Relaxed structures: Cmc21 Rb2S3(100) on Cmcm Ta3N5(001)

1 cell of Rb2S3(100) on 4 of Ta3N5(001), with [001] along [100]; the film is strained by +1.4% and −1.2% in the plane and +0.3% along its normal. The learned potential PET-MAD placed the film on the substrate, for up to three pairs of terminations. DFT then relaxed up to 6 Å on each side of the interface, with the rest of the substrate held and the rest of the film rigid, and the same atoms of each slab alone.

The interface (100 N, 20 Rb, 30 S and 60 Ta atoms), relaxed in r2SCAN+rVV10:
210
Lattice="-7.7481 0 0 0 -10.2404 0 0 0 57.6" pbc="T T F"
N -5.814 -8.221 6.816
N -1.94 -8.221 6.816
N -3.877 -3.101 6.816
N -0.003 -3.101 6.816
Ta -3.877 -8.779 7.082
Ta -0.003 -8.779 7.082
Ta -5.814 -3.659 7.082
Ta -1.94 -3.659 7.082
N -5.813 -5.424 7.539
N -1.939 -5.424 7.539
N -3.876 -0.303 7.539
N -0.002 -0.303 7.539
Ta -5.812 -7 8.642
Ta -1.938 -7 8.642
Ta -3.875 -1.879 8.642
Ta -0.001 -1.879 8.642
N -3.875 -7.733 8.751
N -0.001 -7.733 8.751
N -5.812 -2.613 8.751
N -1.938 -2.613 8.751
N -5.809 -5.583 10.15
N -1.935 -5.583 10.15
N -7.746 -0.463 10.15
N -3.873 -0.463 10.15
N -5.812 -8.254 10.553
N -1.938 -8.254 10.553
N -3.875 -3.133 10.553
N -0.001 -3.133 10.553
Ta -7.745 -8.86 10.751
Ta -3.872 -8.86 10.751
Ta -5.809 -3.74 10.751
Ta -1.935 -3.74 10.751
Ta -5.811 -6.489 11.963
Ta -1.937 -6.489 11.963
Ta -3.874 -1.369 11.963
Ta 0 -1.369 11.963
N -3.874 -7.083 12.103
N 0 -7.083 12.103
N -5.811 -1.963 12.103
N -1.937 -1.963 12.103
N -3.874 -9.759 12.571
N 0 -9.759 12.571
N -5.811 -4.639 12.571
N -1.937 -4.639 12.571
Ta -3.874 -8.224 13.915
Ta 0 -8.224 13.915
N -5.811 -7.547 13.915
N -1.937 -7.547 13.915
Ta -5.811 -3.104 13.915
Ta -1.937 -3.104 13.915
N -3.874 -2.426 13.915
N 0 -2.426 13.915
N -3.874 -9.759 15.259
N 0 -9.759 15.259
N -5.811 -4.639 15.259
N -1.937 -4.639 15.259
N -3.874 -7.083 15.726
N 0 -7.083 15.726
N -5.811 -1.963 15.726
N -1.937 -1.963 15.726
Ta -5.811 -6.489 15.866
Ta -1.937 -6.489 15.866
Ta -3.874 -1.369 15.866
Ta 0 -1.369 15.866
Ta -3.874 -8.872 17.099
Ta 0 -8.872 17.099
Ta -5.811 -3.752 17.099
Ta -1.937 -3.752 17.099
N -5.811 -8.278 17.239
N -1.937 -8.278 17.239
N -3.874 -3.158 17.239
N 0 -3.158 17.239
N -5.811 -5.602 17.707
N -1.937 -5.602 17.707
N -3.874 -0.482 17.707
N 0 -0.482 17.707
N -3.874 -7.814 19.051
N 0 -7.814 19.051
Ta -5.811 -7.136 19.051
Ta -1.937 -7.136 19.051
N -5.811 -2.694 19.051
N -1.937 -2.694 19.051
Ta -3.874 -2.016 19.051
Ta 0 -2.016 19.051
N -5.811 -5.602 20.395
N -1.937 -5.602 20.395
N -3.874 -0.482 20.395
N 0 -0.482 20.395
N -5.811 -8.278 20.862
N -1.937 -8.278 20.862
N -3.874 -3.158 20.862
N 0 -3.158 20.862
Ta -3.874 -8.872 21.002
Ta 0 -8.872 21.002
Ta -5.811 -3.752 21.002
Ta -1.937 -3.752 21.002
Ta -5.811 -6.489 22.235
Ta -1.937 -6.489 22.235
Ta -3.874 -1.369 22.235
Ta 0 -1.369 22.235
N -3.874 -7.083 22.375
N 0 -7.083 22.375
N -5.811 -1.963 22.375
N -1.937 -1.963 22.375
N -3.874 -9.759 22.843
N 0 -9.759 22.843
N -5.811 -4.639 22.843
N -1.937 -4.639 22.843
Ta -3.874 -8.224 24.187
Ta 0 -8.224 24.187
N -5.811 -7.547 24.187
N -1.937 -7.547 24.187
Ta -5.811 -3.104 24.187
Ta -1.937 -3.104 24.187
N -3.874 -2.426 24.187
N 0 -2.426 24.187
N -3.874 -9.759 25.531
N 0 -9.759 25.531
N -5.811 -4.639 25.531
N -1.937 -4.639 25.531
N -3.874 -7.083 25.998
N 0 -7.083 25.998
N -5.811 -1.963 25.998
N -1.937 -1.963 25.998
Ta -5.811 -6.489 26.138
Ta -1.937 -6.489 26.138
Ta -3.874 -1.369 26.138
Ta 0 -1.369 26.138
Ta -3.871 -8.862 27.331
Ta -0.002 -8.845 27.343
Ta -5.825 -3.711 27.347
Ta -1.925 -3.717 27.346
N -5.82 -8.274 27.521
N -1.927 -8.264 27.534
N -7.747 -3.143 27.503
N -3.875 -3.145 27.544
N -5.802 -5.581 27.96
N -1.942 -5.58 27.968
N -3.856 -0.464 27.955
N -0.006 -0.464 27.982
N -3.88 -7.716 29.251
N -1.877 -2.636 29.344
N -7.744 -7.742 29.368
Ta -5.83 -6.979 29.386
Ta -1.915 -6.987 29.416
N -5.866 -2.636 29.355
Ta -3.893 -1.958 29.43
Ta -7.732 -1.811 29.456
N -5.92 -5.572 30.685
N -1.876 -5.537 30.706
N -3.908 -0.501 30.697
Ta -3.875 -8.894 30.826
N -7.698 -0.399 30.777
Ta -1.92 -3.721 31.025
N -3.87 -3.258 31.02
Ta -7.723 -8.807 31.084
Ta -5.837 -3.78 31.072
N -5.736 -8.365 31.235
N -2.009 -8.332 31.177
N -0.004 -3.199 31.39
Rb -5.714 -0.777 33.2
S -0.311 -8.297 33.484
Rb -3.418 -6.642 33.51
S -5.157 -3.884 33.535
S -3.119 -3.391 33.575
Rb -0.085 -5.173 33.808
Rb -1.53 -0.779 34.386
S -6.272 -8.014 34.593
S -2.55 -3.909 35.473
S -3.287 -8.863 36.216
S -6.922 -6.99 36.23
S -7.06 -2.165 36.25
Rb -6.139 -9.59 37.849
S -2.024 -8.485 37.848
Rb -4.306 -6.118 37.896
S -5.85 -2.547 37.892
Rb -2.337 -1.449 37.917
Rb -0.49 -4.773 38.049
S -3.12 -8.965 39.575
S -6.992 -2.052 39.574
S -6.994 -7.173 39.979
S -3.117 -3.842 39.98
Rb -0.494 -9.905 41.647
S -5.824 -7.625 41.647
Rb -2.229 -6.584 41.648
Rb -6.103 -4.431 41.647
S -1.947 -3.392 41.649
Rb -4.365 -1.112 41.649
S -6.992 -7.172 43.316
S -3.12 -3.844 43.316
S -3.117 -8.962 43.722
S -6.994 -2.053 43.721
Rb -6.103 -9.552 45.389
S -1.947 -8.512 45.391
Rb -4.365 -6.232 45.39
Rb -0.494 -4.785 45.389
S -5.824 -2.505 45.388
Rb -2.229 -1.464 45.389
S -3.132 -8.844 47.085
S -7.008 -2.169 47.085
S -7.039 -7.149 47.417
S -3.166 -3.867 47.421
Rb -0.581 -9.986 48.891
Rb -4.453 -1.034 48.881
S -5.894 -7.834 49.031
S -2.018 -3.19 49.036
Rb -2.285 -6.411 49.434
Rb -6.158 -4.612 49.435
S -7.042 -7.654 50.739
S -3.176 -3.358 50.737

The strained slab of Cmc21 Rb2S3(100) alone (20 Rb and 30 S atoms), relaxed in r2SCAN+rVV10:
50
Lattice="-7.7481 0 0 0 -10.2404 0 0 0 32" pbc="T T F"
S -7.022 -7.641 6.94
S -3.151 -3.366 6.939
Rb -2.256 -6.393 8.207
Rb -6.126 -4.618 8.213
S -5.866 -7.828 8.64
S -1.994 -3.185 8.639
Rb -0.546 -9.991 8.777
Rb -4.42 -1.021 8.787
S -7.023 -7.14 10.254
S -3.151 -3.873 10.252
S -3.102 -8.814 10.581
S -6.98 -2.197 10.58
Rb -6.052 -9.556 12.267
S -1.904 -8.466 12.269
Rb -4.387 -6.184 12.26
Rb -0.516 -4.83 12.257
S -5.779 -2.546 12.267
Rb -2.179 -1.456 12.265
S -3.087 -8.963 13.925
S -6.96 -2.05 13.924
S -6.962 -7.171 14.329
S -3.084 -3.841 14.33
Rb -0.461 -9.904 15.997
S -5.792 -7.623 15.997
Rb -2.196 -6.582 15.998
Rb -6.07 -4.43 15.997
S -1.914 -3.39 15.999
Rb -4.332 -1.11 15.999
S -6.96 -7.17 17.666
S -3.087 -3.843 17.667
S -3.084 -8.961 18.072
S -6.962 -2.051 18.071
Rb -6.07 -9.55 19.739
S -1.914 -8.51 19.741
Rb -4.332 -6.23 19.741
Rb -0.461 -4.784 19.739
S -5.792 -2.503 19.739
Rb -2.196 -1.462 19.74
S -3.099 -8.842 21.435
S -6.975 -2.168 21.436
S -7.006 -7.147 21.767
S -3.133 -3.865 21.772
Rb -0.549 -9.985 23.241
Rb -4.421 -1.032 23.231
S -5.861 -7.833 23.381
S -1.985 -3.188 23.386
Rb -2.252 -6.41 23.785
Rb -6.125 -4.611 23.785
S -7.009 -7.653 25.09
S -3.144 -3.356 25.087
